Relaxed structures from a DFT study of gaseous LaH2(NH2); name: amidodihydridolanthanum

They can include metastable forms and fragments. An ion may have rearranged or come apart. Learned potentials proposed many of the starting structures.

The neutral form of LaH2(NH2) (4 H, 1 La and 1 N atoms, singlet), relaxed in ωB97X-D3(BJ):
6
pbc="F F F"
La 0.51 -0.421 -0.816
H 0.085 -2.532 -0.992
H 0.323 0.818 -2.575
N -0.153 0.543 1.127
H -0.332 1.53 1.281
H -0.433 0.062 1.975

The cation of LaH2(NH2) (4 H, 1 La and 1 N atoms, charge +1, doublet), relaxed in ωB97X-D3(BJ):
6
pbc="F F F"
La -1.447 -0.917 -1.075
H 0.233 -2.089 -0.906
H 0.865 0.945 -0.238
N 0.091 0.618 0.34
H -0.26 1.433 0.839
H 0.518 0.01 1.04

The anion of LaH2(NH2) (4 H, 1 La and 1 N atoms, charge -1, doublet), relaxed in ωB97X-D3(BJ):
6
pbc="F F F"
La 0.735 -0.367 -0.853
H -0.145 -2.374 -1.236
H 0.202 1.097 -2.44
N -0.125 0.414 1.155
H -0.252 1.383 1.428
H -0.415 -0.152 1.946

The neutral form of LaH(NH2) (3 H, 1 La and 1 N atoms, doublet), relaxed in ωB97X-D3(BJ):
5
pbc="F F F"
La -0.067 -0.633 -1.341
H -0.75 1.08 -2.403
N 0.224 -0.232 0.855
H 0.534 -0.875 1.576
H 0.059 0.659 1.313

The cation of LaH(NH2) (3 H, 1 La and 1 N atoms, charge +1, singlet), relaxed in ωB97X-D3(BJ):
5
pbc="F F F"
La -0.042 -0.702 -1.31
H -0.677 0.995 -2.27
N 0.202 -0.219 0.806
H 0.494 -0.788 1.596
H 0.024 0.715 1.177

The anion of LaH(NH2) (3 H, 1 La and 1 N atoms, charge -1, singlet), relaxed in ωB97X-D3(BJ):
5
pbc="F F F"
La -0.061 -0.54 -1.383
H -0.839 1.225 -2.431
N 0.239 -0.249 0.874
H 0.562 -1 1.479
H 0.099 0.565 1.461
